Relaxed structures from a DFT study of these cases:
- an O vacancy with added F near the interface of amorphous Al2O3 on amorphous SiO2
- an O vacancy near the interface of amorphous Al2O3 on amorphous SiO2

They can include metastable forms and reference structures, such as a clean host or a free molecule. Learned potentials proposed many of the starting structures, and made any amorphous part.

A periodic cell (Al52FO148Si35, net moment 1 μB), relaxed in r2SCAN:
236
Lattice="11 0 0 0 11 0 0 0 24.3453" pbc="T T T"
Al 2.366 8.193 0.076
O 4.107 8.63 0.119
Al 5.237 1.068 0.18
Al 2.484 3.096 0.205
O 2.886 6.298 0.164
Si 7.066 7.402 0.203
Si 8.896 5.151 0.436
O 1.115 2.034 0.511
O 3.969 2.241 0.651
Al 6.022 4.822 0.668
Al 1.009 0.236 0.764
O 2.339 10.068 0.801
Al 10.55 2.852 0.92
Al 9.78 7.787 1.146
O 9.382 1.646 1.16
O 7.681 4.347 1.225
O 8.025 8.367 1.163
O 6.133 6.545 1.28
O 2.67 4.102 1.746
O 9.533 6.073 1.662
Al 4.024 9.773 1.661
O 5.098 0.245 1.753
O 1.888 7.754 1.75
Al 2.495 6.046 1.976
O 5.469 4.073 2.139
Al 4.054 3.106 2.296
O 5.362 8.726 2.335
O 10.969 3.699 2.437
O 10.512 8.594 2.444
Al 8.486 1.261 2.538
O 0.624 10.87 2.479
Al 7.062 9.193 2.552
Al 1.416 9.201 2.708
O 7.462 10.848 2.781
Al 10.302 5.251 3.039
Al 5.567 7.007 3.037
Al 7.103 4.084 3.059
O 7.112 2.263 3.216
O 3.812 6.429 3.231
O 3.084 9.868 3.189
Al 5.845 0.914 3.276
O 1.291 5.583 3.386
O 4.403 2.05 3.673
Al 1.249 3.688 3.714
O 8.791 4.339 3.779
O 7.07 8.011 3.842
Al 0.348 0.799 3.909
O 9.666 1.416 3.86
O 1.654 1.965 3.955
O 6.32 5.528 4.069
Al 10.382 8.136 4.14
O 9.951 6.47 4.25
O 1.074 8.547 4.388
O 2.823 4.004 4.529
Al 2.878 5.775 4.688
Al 3.771 10.241 4.725
O 5.455 10.834 4.672
Al 3.199 2.279 5.049
O 9.274 9.107 5.016
Al 9.366 2.653 5.105
O 10.97 3.524 5.198
Al 9.021 5.417 5.374
O 0.263 10.901 5.442
Al 7.612 8.401 5.52
O 2.982 0.527 5.655
O 3.374 8.799 5.677
O 4.32 5.616 5.817
Al 6.194 6.018 5.85
O 7.943 6.634 6.027
Al 1.619 8.303 6.037
O 8.416 3.814 6.094
Al 9.463 10.624 6.097
O 2.036 6.562 6.173
O 5.87 7.738 6.245
Al 6.266 0.132 6.292
O 7.68 10.119 6.274
O 9.448 1.447 6.441
Al 1.56 0.113 6.61
O 6.437 1.787 6.598
F 10.862 7.998 6.591
O 10.287 5.533 6.661
O 3.546 2.896 6.772
Al 10.964 3.973 6.921
O 6.108 4.641 7.032
Al 4.524 8.567 6.958
Al 7.158 3.216 7.145
Al 4.369 4.446 7.35
O 5.301 10.104 7.285
O 1.679 9.545 7.461
O 1.204 1.484 7.634
O 1.526 4.21 7.645
Al 9.973 6.846 7.773
Al 1.917 5.896 7.876
O 9.943 10.611 7.888
Al 10.425 1.354 8.146
Al 2.433 2.754 8.221
O 10.12 3.146 8.271
O 3.619 5.838 8.322
O 8.859 8.123 8.412
O 0.548 6.771 8.629
O 3.957 8.676 8.649
O 8.787 5.717 8.764
O 7.412 3.319 8.946
O 4.344 3.634 9.047
Al 5.642 9.602 8.993
Al 8.876 9.774 8.992
Al 2.393 9.345 9.097
O 7.254 10.406 9.224
Al 9.026 4.057 9.325
Al 7.817 7.063 9.375
O 6.273 7.93 9.61
O 5.013 0.093 9.771
O 1.988 2.676 9.931
Al 5.92 3.637 9.888
O 10.811 1.044 10.023
O 2.395 10.808 10.049
Al 3.827 5.283 10.168
O 1.92 5.362 10.221
O 5.71 5.28 10.441
Al 0.799 6.754 10.384
O 1.935 8.148 10.393
Al 6.647 0.609 10.509
O 9.532 9.852 10.595
Al 1.538 1.197 10.775
O 8.284 1.193 10.847
O 9.806 4.135 10.871
Si 9.654 0.379 11.045
O 5.942 2.374 11.136
O 7.865 6.773 11.108
O 4.084 6.839 11.15
Al 5.944 6.968 11.221
O 10.418 7.216 11.248
Al 4.022 10.796 11.181
Al 1.641 3.879 11.31
Si 3.004 7.934 11.677
O 3.414 4.066 11.757
O 3.727 9.288 11.958
O 5.854 10.872 11.965
O 3.111 0.956 12.13
O 0.954 2.313 12.15
O 7.607 3.954 12.217
Si 9.119 7.047 12.157
Si 9.193 4.248 12.367
O 10.218 0.541 12.559
Si 6.475 2.919 12.631
O 0.959 4.914 12.585
O 2.072 7.301 12.818
O 6.102 7.75 12.79
O 9.277 5.703 13.044
Si 10.776 1.912 13.236
O 8.669 8.234 13.151
O 9.742 3.118 13.352
O 5.366 3.797 13.422
Si 3.759 3.957 13.361
Si 6.157 0.208 13.519
O 6.938 1.646 13.517
Si 1.677 5.918 13.604
Si 3.288 1.051 13.758
Si 7.171 8.392 13.804
O 3.138 2.633 14.081
O 3.092 5.236 14.108
O 6.976 9.991 14.14
O 4.724 0.471 14.219
O 2.199 0.143 14.52
O 0.136 1.61 14.765
O 0.669 6.346 14.769
O 7.131 7.691 15.258
Si 1.064 0.584 15.589
Si 10.946 6.504 16.193
O 0.249 10.336 16.16
O 9.755 5.426 16.422
O 10.307 7.979 16.411
O 1.763 1.351 16.797
Si 6.865 7.822 16.839
O 5.369 7.274 17.134
O 1.091 6.297 17.3
Si 10.661 9.31 17.26
O 7.063 9.399 17.303
O 8.15 1.172 17.632
O 7.763 6.711 17.601
O 1.649 3.767 17.674
Si 8.806 5.491 17.747
O 8.147 3.992 17.924
O 3.177 8.309 17.857
O 9.416 9.949 18.046
Si 1.807 2.24 18.121
Si 7.936 10.569 18.085
O 3.399 5.68 18.22
Si 4.204 7.099 18.21
Si 1.835 5.256 18.26
O 0.686 8.944 18.44
Si 7.983 2.516 18.603
O 3.233 2.01 18.855
O 9.731 5.987 18.983
Si 2.195 8.971 18.953
O 0.672 1.742 19.187
O 6.495 2.273 19.232
O 2.615 10.495 19.182
O 7.233 10.745 19.549
O 1.127 5.269 19.73
O 4.753 7.251 19.741
Si 3.274 0.768 19.9
O 9.017 2.492 19.876
O 4.782 0.433 20.239
Si 6.299 0.941 20.157
Si 10.666 5.755 20.283
O 2.369 8.093 20.305
Si 0.715 1.378 20.782
Si 3.748 7.565 20.981
O 10.825 0.101 21.183
O 2.295 1.153 21.158
O 9.779 4.729 21.154
Si 9.551 3.161 21.269
O 10.919 6.957 21.295
O 0.027 2.574 21.622
O 6.632 1.313 21.661
O 4.407 8.776 21.82
O 3.524 6.282 21.927
O 9.865 9.034 22.257
O 8.499 2.893 22.465
Si 10.972 7.894 22.601
Si 10.085 10.595 22.555
O 8.657 0.293 22.847
Si 7.66 1.561 22.867
O 1.484 8.327 22.949
O 2.584 4.079 23.164
Si 5.016 9.183 23.233
Si 3.515 5.386 23.271
O 6.411 8.332 23.444
O 5.096 10.753 23.419
O 5.033 4.939 23.647
O 7.961 6.192 23.894
O 10.974 10.729 23.87
O 10.432 7.288 24.005
O 6.763 1.818 24.189
O 10.034 4.195 24.259

A periodic cell (Al52FO148Si35, net moment 1 μB), relaxed in r2SCAN:
236
Lattice="11 0 0 0 11 0 0 0 24.3453" pbc="T T T"
Al 2.418 8.473 0.039
Al 5.337 1.034 0.14
Al 2.526 2.982 0.123
O 2.886 6.387 0.183
Si 7.125 7.451 0.232
O 4.229 8.726 0.346
O 1.088 2.012 0.37
Si 8.909 5.19 0.367
O 4.078 2.215 0.516
Al 6.017 4.852 0.563
O 2.452 10.336 0.593
Al 0.953 0.261 0.752
Al 10.536 2.879 0.754
O 9.383 1.643 0.908
O 7.672 4.374 1.119
O 6.082 6.573 1.176
Al 9.85 7.771 1.176
O 8.095 8.335 1.235
O 9.509 6.062 1.635
Al 3.891 10.004 1.649
O 2.687 3.842 1.725
O 1.941 8.064 1.705
O 5.14 0.25 1.753
Al 2.408 6.365 1.92
O 5.461 4.154 2.068
Al 4.181 3.004 2.181
Al 8.513 1.275 2.319
O 10.943 3.674 2.293
O 10.562 8.501 2.518
O 0.658 10.916 2.488
O 7.505 10.868 2.666
Al 7.383 9.14 2.793
Al 5.45 6.815 2.914
O 5.756 8.527 2.884
Al 1.279 9.255 2.87
Al 7.135 4.14 2.956
Al 10.338 5.237 2.98
O 1.189 5.638 2.978
O 7.138 2.309 3.059
Al 1.534 3.754 3.109
O 3.713 6.457 3.174
O 3.107 9.942 3.209
Al 5.969 0.91 3.267
O 9.687 1.575 3.564
O 4.451 2.081 3.65
O 8.8 4.29 3.73
O 1.699 2.075 3.769
Al 0.307 1.023 3.866
O 6.424 5.65 3.933
O 8.198 8.339 4.135
O 10.014 6.373 4.282
Al 10.161 8.154 4.262
O 2.685 4.123 4.427
O 0.971 8.644 4.509
O 9.726 9.89 4.567
Al 2.993 5.798 4.747
Al 3.901 10.386 4.719
O 5.62 10.928 4.716
Al 9.029 2.585 4.896
Al 3.131 2.405 4.972
Al 9.011 5.298 5.348
O 10.665 3.035 5.435
O 0.191 0.316 5.524
O 2.964 0.615 5.592
O 3.476 8.901 5.625
O 8.284 1.127 5.681
O 4.367 5.614 5.772
Al 6.147 5.907 5.793
Al 7.577 8.231 5.8
O 8.16 3.76 5.996
Al 1.806 8.377 5.979
O 7.941 6.495 6.119
O 1.964 6.622 6.085
O 5.893 7.695 6.071
Al 9.419 10.831 6.051
Al 6.65 0.245 6.311
F 10.194 7.979 6.295
O 7.949 9.805 6.483
Al 1.569 0.226 6.589
O 3.444 3.026 6.686
O 10.234 5.371 6.673
Al 10.872 3.788 6.944
Al 4.652 8.622 6.869
O 6.173 1.742 7.054
Al 7.02 3.2 7.206
O 6.048 4.684 7.151
O 5.568 10.059 7.185
Al 4.288 4.552 7.271
O 1.597 9.576 7.37
O 1.404 4.184 7.69
Al 9.815 6.779 7.662
O 1.328 1.466 7.797
Al 1.773 5.894 7.751
O 9.85 0.004 7.861
Al 2.513 2.847 8.297
O 9.994 2.978 8.303
O 3.447 5.848 8.314
O 0.453 6.88 8.459
O 8.86 8.141 8.454
O 3.961 8.782 8.508
Al 10.716 1.382 8.582
O 8.762 5.713 8.797
Al 5.677 9.659 8.931
Al 8.858 9.862 8.87
O 7.352 3.36 9.004
O 4.173 3.619 9.007
Al 2.399 9.41 9.022
O 7.264 10.47 9.223
Al 8.965 4.034 9.356
Al 7.821 7.098 9.416
O 6.252 7.957 9.579
O 5.003 0.097 9.735
Al 5.788 3.658 9.824
O 1.861 2.715 9.988
O 2.413 10.845 10.031
Al 3.66 5.33 10.138
Al 0.681 6.853 10.234
O 10.894 0.98 10.275
O 1.737 5.425 10.253
O 1.87 8.211 10.291
O 5.555 5.288 10.398
Al 6.633 0.659 10.476
O 9.534 9.857 10.498
Al 1.64 1.222 10.921
O 8.285 1.17 10.921
O 9.847 4.088 10.87
O 5.886 2.394 11.084
O 7.772 6.724 11.123
O 3.986 6.895 11.086
Si 9.62 0.307 11.157
Al 5.849 6.974 11.173
O 10.316 7.209 11.18
Al 4.035 10.789 11.158
Al 1.478 3.934 11.332
Si 2.897 7.974 11.618
O 3.294 4.124 11.718
O 5.813 10.905 11.936
O 3.63 9.313 11.951
O 3.131 0.986 12.109
O 7.602 3.952 12.134
Si 9.051 7.02 12.137
O 0.932 2.282 12.273
Si 9.186 4.22 12.357
Si 6.432 2.965 12.563
O 10.142 0.473 12.686
O 0.868 4.873 12.694
O 1.95 7.317 12.729
O 6.025 7.783 12.742
O 9.249 5.683 13.026
O 8.603 8.216 13.124
Si 10.717 1.876 13.309
O 5.332 3.893 13.308
Si 3.718 4.032 13.3
O 9.666 3.075 13.361
Si 6.119 0.244 13.49
O 6.86 1.702 13.485
Si 1.622 5.955 13.586
Si 3.277 1.111 13.749
Si 7.098 8.41 13.762
O 3.163 2.694 14.056
O 3.073 5.317 14.06
O 6.949 10.021 14.088
O 4.69 0.481 14.211
O 2.155 0.226 14.483
O 0.672 6.44 14.779
O 0.057 1.623 14.857
O 7.039 7.728 15.229
Si 1.056 0.613 15.612
Si 10.972 6.537 16.212
O 0.309 10.323 16.177
O 9.802 5.435 16.443
O 10.305 7.995 16.462
O 1.79 1.362 16.813
Si 6.868 7.859 16.824
O 5.389 7.33 17.217
O 1.139 6.322 17.296
Si 10.683 9.332 17.285
O 7.103 9.434 17.276
O 7.787 6.737 17.546
O 8.149 1.21 17.606
O 1.732 3.789 17.662
Si 8.835 5.533 17.751
O 3.198 8.372 17.92
O 8.182 4.033 17.959
O 9.447 10.011 18.048
Si 1.865 2.263 18.127
Si 7.959 10.607 18.066
Si 1.871 5.278 18.262
O 3.425 5.738 18.286
Si 4.22 7.162 18.284
O 0.693 8.971 18.479
Si 8.006 2.539 18.598
O 3.301 2.025 18.841
O 9.747 6.081 18.983
Si 2.195 9.022 19.001
O 0.744 1.781 19.218
O 6.525 2.301 19.247
O 2.596 10.546 19.257
O 7.269 10.77 19.537
O 1.12 5.25 19.707
O 4.742 7.325 19.829
Si 3.325 0.813 19.919
O 9.058 2.455 19.855
O 4.825 0.424 20.233
Si 6.337 0.957 20.161
Si 10.677 5.761 20.272
O 2.349 8.144 20.352
Si 0.797 1.43 20.818
Si 3.692 7.566 21.049
O 9.739 4.73 21.08
O 2.387 1.265 21.189
Si 9.572 3.161 21.237
O 10.986 0.12 21.277
O 0.001 6.883 21.353
O 0.058 2.619 21.62
O 6.654 1.321 21.671
O 3.404 6.238 21.904
O 4.317 8.68 22.036
O 9.927 9.004 22.163
O 8.534 2.882 22.439
Si 0.028 7.891 22.599
Si 10.138 10.547 22.554
O 8.706 0.261 22.746
Si 7.729 1.537 22.846
O 1.529 8.39 22.93
O 2.498 4.119 23.213
Si 3.439 5.414 23.288
Si 5.07 9.194 23.336
O 5.128 10.764 23.366
O 6.487 8.41 23.488
O 4.967 4.946 23.593
O 7.985 6.26 23.854
O 10.499 7.321 24.02
O 10.9 10.562 23.962
O 10.034 4.258 24.139
O 6.864 1.764 24.194

A periodic cell (Al52FO148Si35, charge -1), relaxed in r2SCAN:
236
Lattice="11 0 0 0 11 0 0 0 24.3453" pbc="T T T"
Al 2.259 8.933 -0.001
Al 5.372 1.097 0.112
Al 2.55 3.038 0.064
O 4.031 8.838 0.091
Si 7.076 7.49 0.234
O 1.055 2.124 0.274
O 4.114 2.279 0.37
Si 8.884 5.278 0.41
O 3.081 6.227 0.379
Al 6.01 4.912 0.668
O 2.478 10.592 0.68
Al 0.919 0.436 0.836
Al 10.548 2.991 0.76
O 9.444 1.704 0.918
O 7.686 4.439 1.177
Al 9.818 7.903 1.169
O 8.051 8.465 1.162
O 6.152 6.624 1.303
O 9.503 6.185 1.646
O 1.944 8.244 1.627
O 2.701 3.699 1.731
Al 4.061 9.965 1.698
O 5.115 0.457 1.769
Al 2.523 6.596 1.972
Al 4.208 2.902 2.125
O 5.47 4.08 2.083
Al 8.491 1.354 2.29
O 10.977 3.749 2.309
O 5.406 8.866 2.265
O 10.541 8.666 2.503
O 0.652 0.071 2.558
Al 7.102 9.287 2.571
O 7.477 10.955 2.645
Al 10.379 5.322 2.937
O 1.255 5.743 2.894
Al 1.372 9.443 2.862
Al 7.111 4.196 3.03
Al 1.602 3.858 3.088
Al 5.627 7.114 3.073
O 7.17 2.366 3.164
O 3.118 10.042 3.215
Al 5.944 0.995 3.335
O 3.814 6.692 3.284
O 9.647 1.573 3.552
O 4.44 2.119 3.699
O 8.842 4.366 3.716
O 1.666 2.203 3.861
O 7.04 8.104 3.857
Al 0.274 1.167 3.984
O 6.384 5.597 4.009
Al 10.371 8.152 4.198
O 10.037 6.449 4.251
O 2.73 4.23 4.421
O 1.05 8.69 4.444
O 5.576 10.917 4.717
Al 3.113 5.881 4.778
Al 3.837 10.409 4.78
Al 8.938 2.484 4.918
O 9.161 9.153 4.903
Al 3.12 2.471 4.983
Al 8.992 5.321 5.286
O 0.091 0.096 5.439
O 10.606 2.76 5.523
O 2.874 0.648 5.597
O 8.212 0.966 5.582
Al 7.601 8.334 5.588
O 3.394 8.895 5.649
O 4.416 5.63 5.858
Al 6.189 5.958 5.854
O 8.145 3.731 5.967
O 8.023 6.59 6.042
Al 1.658 8.34 6.037
Al 9.324 10.629 5.97
O 2.01 6.601 6.089
O 5.922 7.711 6.206
Al 6.58 0.224 6.356
F 10.775 7.914 6.45
Al 1.466 0.189 6.555
O 10.247 5.306 6.578
O 3.457 3.043 6.697
O 7.79 9.799 6.705
Al 10.84 3.709 6.923
Al 4.598 8.61 6.869
O 6.197 1.766 7.055
Al 7.032 3.222 7.232
O 6.103 4.723 7.22
O 5.382 10.134 7.188
Al 4.332 4.544 7.312
O 1.583 9.589 7.41
Al 9.877 6.723 7.625
O 1.372 4.126 7.671
Al 1.79 5.825 7.71
O 1.275 1.445 7.764
O 9.809 10.971 7.774
Al 2.496 2.812 8.282
O 9.957 2.949 8.301
O 3.428 5.786 8.352
O 8.927 8.084 8.388
Al 10.653 1.33 8.521
O 0.468 6.714 8.505
O 3.941 8.721 8.542
O 8.777 5.666 8.742
Al 8.739 9.829 8.696
Al 5.611 9.645 8.912
O 7.352 3.33 9.035
O 4.191 3.575 9.024
Al 2.378 9.371 9.028
O 7.187 10.453 9.217
Al 8.963 4.012 9.359
Al 7.851 7.079 9.354
O 6.274 7.928 9.56
O 4.947 0.074 9.758
Al 5.791 3.615 9.85
O 1.877 2.666 9.988
O 2.377 10.782 10.064
O 10.857 0.942 10.22
Al 3.665 5.282 10.16
O 1.768 5.356 10.331
Al 0.705 6.768 10.255
O 1.868 8.151 10.298
O 5.559 5.242 10.425
O 9.456 9.825 10.358
Al 6.593 0.616 10.48
O 8.246 1.134 10.908
Al 1.6 1.169 10.891
O 9.825 4.065 10.877
Si 9.574 0.242 11.07
O 5.866 2.353 11.113
O 7.807 6.688 11.074
O 4.005 6.861 11.085
Al 5.875 6.942 11.137
O 10.355 7.164 11.207
Al 3.997 10.741 11.177
Al 1.509 3.863 11.366
Si 2.901 7.921 11.617
O 3.317 4.049 11.761
O 5.791 10.852 11.945
O 3.608 9.266 11.984
O 3.112 0.948 12.125
Si 9.063 6.973 12.118
O 7.578 3.917 12.161
O 0.904 2.212 12.251
Si 9.166 4.175 12.36
O 10.112 0.392 12.608
Si 6.424 2.911 12.587
O 0.883 4.782 12.745
O 1.968 7.241 12.73
O 6.051 7.725 12.726
O 9.239 5.64 13.025
O 8.617 8.173 13.107
Si 10.673 1.787 13.257
O 9.643 3.005 13.339
Si 3.721 3.969 13.343
O 5.333 3.817 13.374
Si 6.113 0.191 13.491
O 6.866 1.641 13.495
Si 1.635 5.894 13.6
Si 7.115 8.363 13.745
Si 3.271 1.058 13.757
O 3.143 2.635 14.092
O 3.082 5.261 14.099
O 6.949 9.968 14.084
O 4.688 0.435 14.223
O 2.158 0.164 14.498
O 0.009 1.517 14.805
O 0.684 6.416 14.781
O 7.067 7.693 15.223
Si 1.038 0.57 15.592
Si 10.991 6.512 16.213
O 0.318 10.283 16.196
O 9.817 5.414 16.442
O 10.322 7.965 16.486
O 1.745 1.371 16.776
Si 6.884 7.837 16.814
O 5.402 7.306 17.195
O 1.157 6.295 17.296
Si 10.7 9.3 17.309
O 7.124 9.414 17.273
O 7.797 6.717 17.549
O 8.191 1.189 17.615
O 1.717 3.763 17.704
Si 8.859 5.526 17.754
O 3.216 8.336 17.907
O 8.222 4.021 17.966
Si 1.866 2.224 18.114
O 9.462 9.975 18.074
Si 7.979 10.585 18.072
Si 1.882 5.26 18.275
O 3.442 5.697 18.262
Si 4.239 7.122 18.27
O 0.722 8.963 18.5
Si 8.057 2.526 18.603
O 3.318 1.969 18.787
O 9.776 6.099 18.971
Si 2.231 8.984 19.008
O 0.773 1.706 19.216
O 6.578 2.3 19.254
O 2.671 10.494 19.291
O 7.286 10.758 19.538
O 1.137 5.271 19.725
O 4.773 7.262 19.805
Si 3.369 0.798 19.911
O 9.115 2.449 19.854
Si 6.393 0.966 20.181
O 4.873 0.476 20.262
Si 10.688 5.783 20.276
O 2.379 8.072 20.332
Si 0.855 1.459 20.835
Si 3.764 7.606 21.043
O 9.726 4.753 21.058
O 2.444 1.281 21.177
Si 9.632 3.179 21.225
O 0.034 0.198 21.389
O 10.989 6.904 21.365
O 0.154 2.716 21.556
O 6.767 1.329 21.675
O 4.407 8.879 21.802
O 3.535 6.396 22.055
O 9.952 9.06 22.157
O 8.652 2.858 22.457
Si 0.032 7.929 22.598
Si 10.191 10.572 22.639
O 8.757 0.257 22.864
Si 7.801 1.551 22.888
O 1.53 8.466 22.881
O 2.608 4.186 23.159
Si 5.032 9.25 23.222
Si 3.57 5.459 23.379
O 5.268 10.8 23.359
O 6.369 8.347 23.455
O 5.119 4.987 23.584
O 7.982 6.329 23.869
O 10.511 7.42 24.037
O 10.98 10.53 24.047
O 6.93 1.802 24.22
O 10.017 4.364 24.163

A periodic cell (Al52FO148Si35, charge +1), relaxed in HSE06:
236
Lattice="11 0 0 0 11 0 0 0 24.3453" pbc="T T T"
Al 5.363 1.08 0.128
Al 2.547 3.001 0.125
Al 2.416 8.456 0.061
O 2.897 6.426 0.202
Si 7.137 7.524 0.333
O 1.102 2.041 0.364
Si 8.905 5.245 0.374
O 4.213 8.79 0.403
O 4.112 2.262 0.529
Al 6.025 4.931 0.582
O 2.374 10.358 0.596
Al 0.882 0.296 0.742
Al 10.55 2.915 0.727
O 9.434 1.651 0.901
O 7.671 4.427 1.131
O 6.072 6.635 1.233
Al 9.878 7.805 1.24
O 8.114 8.345 1.394
O 9.53 6.085 1.647
Al 3.82 10.14 1.591
O 2.707 3.872 1.729
O 1.928 8.07 1.73
O 5.144 0.289 1.75
Al 2.423 6.38 1.94
O 5.472 4.221 2.089
Al 4.207 3.053 2.182
Al 8.501 1.295 2.268
O 10.966 3.672 2.287
O 0.646 10.941 2.497
O 10.59 8.504 2.61
O 7.495 10.896 2.667
Al 7.381 9.196 2.899
Al 1.334 9.312 2.867
O 7.14 2.332 3.027
Al 7.148 4.155 2.955
Al 10.352 5.224 2.955
O 1.183 5.65 2.982
Al 5.471 6.765 2.982
Al 1.559 3.776 3.1
O 3.72 6.456 3.201
O 5.887 8.422 3.157
O 3.137 9.969 3.189
Al 5.961 0.95 3.27
O 9.66 1.534 3.539
O 4.459 2.117 3.645
O 8.833 4.265 3.717
O 1.705 2.103 3.774
Al 0.301 1.078 3.858
O 6.472 5.624 3.986
O 9.975 6.368 4.252
Al 10.414 8.05 4.344
O 2.691 4.139 4.437
O 1.075 8.682 4.536
O 8.206 8.731 4.487
O 9.393 9.563 4.628
Al 3.921 10.382 4.719
O 5.617 10.971 4.72
Al 3.028 5.798 4.779
Al 8.994 2.547 4.864
Al 3.137 2.41 4.968
Al 9.004 5.246 5.316
O 0.134 0.165 5.417
O 10.64 2.876 5.459
O 2.925 0.593 5.555
O 8.223 1.072 5.579
O 3.565 8.863 5.604
O 4.411 5.657 5.786
Al 6.195 5.92 5.841
O 8.148 3.724 5.966
Al 1.909 8.371 6.01
Al 9.413 10.862 6.018
O 8.009 6.463 6.105
O 1.983 6.618 6.106
Al 6.62 0.279 6.327
F 10.283 7.909 6.279
Al 7.705 8.213 6.347
O 6.013 7.651 6.379
Al 1.507 0.204 6.53
O 10.254 5.293 6.609
O 3.474 3.023 6.667
O 7.999 9.918 6.726
Al 10.889 3.714 6.921
Al 4.679 8.616 6.906
O 6.199 1.762 7.083
Al 7.035 3.216 7.224
O 6.066 4.688 7.165
O 5.557 10.078 7.18
Al 4.304 4.553 7.279
O 1.623 9.573 7.345
Al 9.815 6.662 7.633
O 1.322 1.472 7.719
O 1.415 4.156 7.65
O 9.892 0.061 7.786
Al 1.767 5.861 7.787
O 8.651 8.076 8.179
Al 2.529 2.829 8.276
O 10 2.977 8.302
O 3.444 5.827 8.315
O 0.411 6.835 8.456
O 3.951 8.79 8.51
Al 10.747 1.393 8.569
Al 8.747 9.909 8.647
O 8.782 5.704 8.807
O 7.362 3.379 9.008
O 4.178 3.599 8.991
Al 2.388 9.412 9.024
Al 5.631 9.671 8.952
O 7.203 10.47 9.22
Al 8.978 4.016 9.373
Al 7.784 7.077 9.406
O 6.236 7.958 9.592
O 4.963 0.101 9.747
Al 5.788 3.65 9.824
O 1.838 2.679 9.953
O 2.395 10.83 10.027
Al 3.647 5.303 10.141
O 10.898 0.922 10.229
O 1.712 5.396 10.21
Al 0.661 6.829 10.243
O 1.854 8.184 10.255
O 9.499 9.811 10.263
O 5.538 5.278 10.384
Al 6.607 0.646 10.484
O 8.282 1.109 10.868
Al 1.624 1.192 10.914
O 9.864 4.062 10.869
Si 9.602 0.212 11.039
O 5.891 2.378 11.067
O 7.75 6.693 11.104
O 3.964 6.87 11.077
O 10.268 7.195 11.14
Al 5.825 6.962 11.173
Al 4.016 10.774 11.175
Al 1.45 3.9 11.309
Si 2.871 7.948 11.594
O 3.27 4.103 11.685
O 3.602 9.283 11.928
O 5.786 10.893 11.935
O 3.105 0.963 12.114
O 7.602 3.925 12.109
Si 9.026 6.981 12.126
O 0.892 2.23 12.241
Si 9.188 4.173 12.352
O 10.125 0.363 12.573
Si 6.427 2.95 12.551
O 0.854 4.84 12.67
O 1.893 7.28 12.668
O 6.01 7.762 12.735
O 9.246 5.643 13.003
O 8.579 8.177 13.106
Si 10.665 1.764 13.241
O 9.64 2.988 13.316
O 5.317 3.884 13.267
Si 3.704 4.021 13.27
Si 6.107 0.232 13.487
O 6.849 1.688 13.467
Si 1.599 5.93 13.562
Si 3.269 1.103 13.752
Si 7.08 8.391 13.755
O 3.155 2.69 14.028
O 3.062 5.312 14.013
O 6.94 10.004 14.061
O 4.684 0.48 14.208
O 2.164 0.22 14.5
O 10.971 1.47 14.782
O 0.663 6.424 14.757
O 7.015 7.726 15.222
Si 1.035 0.589 15.601
Si 10.99 6.538 16.205
O 0.387 10.285 16.236
O 9.828 5.436 16.452
O 10.325 7.992 16.468
O 1.708 1.457 16.749
Si 6.873 7.863 16.82
O 5.396 7.357 17.237
O 1.177 6.341 17.265
Si 10.707 9.309 17.319
O 7.132 9.435 17.261
O 7.789 6.731 17.52
O 8.159 1.209 17.59
O 1.733 3.831 17.679
Si 8.843 5.539 17.744
O 8.197 4.037 17.944
O 3.21 8.387 17.96
O 9.467 10.016 18.049
Si 1.849 2.295 18.093
Si 7.977 10.608 18.054
Si 1.883 5.316 18.265
O 3.438 5.763 18.313
Si 4.236 7.181 18.307
O 0.691 8.928 18.531
Si 8.016 2.542 18.573
O 3.297 2.024 18.765
O 9.735 6.106 18.984
Si 2.2 9.038 19.03
O 0.748 1.806 19.198
O 6.538 2.31 19.228
O 2.564 10.576 19.235
O 7.273 10.779 19.517
O 1.117 5.318 19.701
O 9.066 2.455 19.83
Si 3.323 0.839 19.865
O 4.767 7.337 19.851
Si 6.334 0.964 20.126
O 4.821 0.438 20.176
Si 10.666 5.788 20.269
O 2.4 8.213 20.41
Si 0.818 1.459 20.792
O 2.411 1.317 21.145
O 9.734 4.735 21.055
Si 3.731 7.584 21.07
Si 9.577 3.168 21.201
O 0.032 0.145 21.279
O 10.982 6.868 21.398
O 0.062 2.637 21.595
O 6.628 1.316 21.651
O 3.407 6.257 21.916
O 4.397 8.634 22.103
O 9.947 9.025 22.123
O 8.537 2.884 22.403
Si 10.147 10.565 22.518
Si 0.013 7.909 22.612
O 8.713 0.272 22.685
Si 7.733 1.538 22.791
O 1.515 8.381 22.968
O 2.512 4.155 23.239
Si 3.447 5.45 23.299
Si 5.073 9.24 23.394
O 5.04 10.811 23.39
O 4.973 4.998 23.621
O 6.526 8.555 23.647
O 7.96 6.336 23.914
O 10.448 7.398 24.049
O 10.856 10.573 23.955
O 10.012 4.299 24.144
O 6.912 1.739 24.176
